Relaxed structures: R-3c LaAlO3(01-12) on Fm-3m MnSe(100)

2 cells of LaAlO3(01-12) on 2 of MnSe(100), with [20-2-1] along [01-1]; the film is strained by +1.1% and +0.9% in the plane and −0.5% along its normal. The learned potential PET-MAD placed the film on the substrate, for up to three pairs of terminations. DFT then relaxed up to 6 Å on each side of the interface, with the rest of the substrate held and the rest of the film rigid, and the same atoms of each slab alone.

The strained slab of R-3c LaAlO3(01-12) alone (20 Al, 20 La and 60 O atoms), relaxed in r2SCAN+rVV10:
100
Lattice="0 7.63 0 -7.6391 0 0 0 0 32" pbc="T T F"
O -0.075 3.705 6.568
O -3.894 7.521 6.568
La -1.587 2.204 6.846
La -5.406 6.019 6.846
Al -3.595 0.208 8.34
O -1.664 0.233 8.33
O -3.545 2.135 8.306
Al -7.414 4.023 8.34
O -5.483 4.048 8.329
O -7.364 5.95 8.306
O -5.611 0.13 8.594
O -7.512 2.008 8.615
O -1.791 3.945 8.595
O -3.693 5.823 8.615
Al -7.486 0.128 8.668
Al -3.666 3.943 8.668
O -3.538 0.3 10.29
La -5.569 2.038 10.261
O -7.357 4.115 10.29
La -1.749 5.853 10.261
La -1.736 2.052 10.396
O -3.787 3.808 10.427
La -5.555 5.867 10.397
O -7.606 7.622 10.428
O -5.561 0.065 12.125
O -7.375 2.066 12.085
O -1.741 3.88 12.125
O -3.556 5.881 12.085
Al -3.652 0.156 12.221
Al -7.471 3.971 12.221
Al -7.479 0.147 12.26
O -1.748 0.251 12.342
Al -3.66 3.962 12.26
O -5.568 4.066 12.342
O -3.757 2.055 12.37
O -7.576 5.87 12.37
O -3.766 0.017 14.117
O -7.376 0.288 14.116
La -5.572 2.057 14.116
La -1.746 2.061 14.117
O -7.585 3.832 14.117
O -3.556 4.103 14.116
La -5.566 5.876 14.117
La -1.752 5.872 14.116
O -1.753 0.056 15.892
O -3.56 2.064 15.865
O -5.573 3.871 15.892
O -7.379 5.879 15.865
Al -7.483 0.156 15.996
Al -3.664 0.156 15.996
Al -7.483 3.971 15.996
Al -3.664 3.971 15.996
O -5.575 0.259 16.101
O -7.583 2.063 16.129
O -1.755 4.074 16.101
O -3.764 5.878 16.129
O -7.592 0.024 17.877
O -3.563 0.295 17.875
La -5.573 2.068 17.876
La -1.76 2.064 17.875
O -3.773 3.839 17.877
O -7.383 4.11 17.875
La -5.579 5.879 17.875
La -1.753 5.883 17.876
O -7.386 2.071 19.625
O -3.567 5.886 19.625
O -5.58 0.063 19.652
O -1.761 3.878 19.652
Al -7.49 0.164 19.756
Al -3.671 0.163 19.756
Al -7.491 3.978 19.756
Al -3.671 3.979 19.756
O -1.763 0.266 19.861
O -3.771 2.07 19.889
O -5.582 4.081 19.861
O -7.591 5.885 19.889
O -7.362 0.312 21.565
La -1.767 2.086 21.594
O -3.542 4.127 21.565
La -5.587 5.901 21.594
O -3.784 0.027 21.695
La -5.574 2.099 21.729
O -7.603 3.842 21.695
La -1.755 5.914 21.729
Al -7.472 0.195 23.325
Al -3.652 4.01 23.325
O -1.71 0.189 23.408
O -3.618 2.127 23.391
O -5.53 4.004 23.408
O -7.438 5.942 23.391
Al -3.756 0.09 23.642
Al -7.575 3.905 23.642
O -5.658 0.097 23.652
O -7.608 2.003 23.664
O -1.839 3.912 23.652
O -3.788 5.818 23.664
La -1.962 1.877 25.151
La -5.781 5.692 25.151
O -3.454 0.398 25.418
O -7.274 4.213 25.418
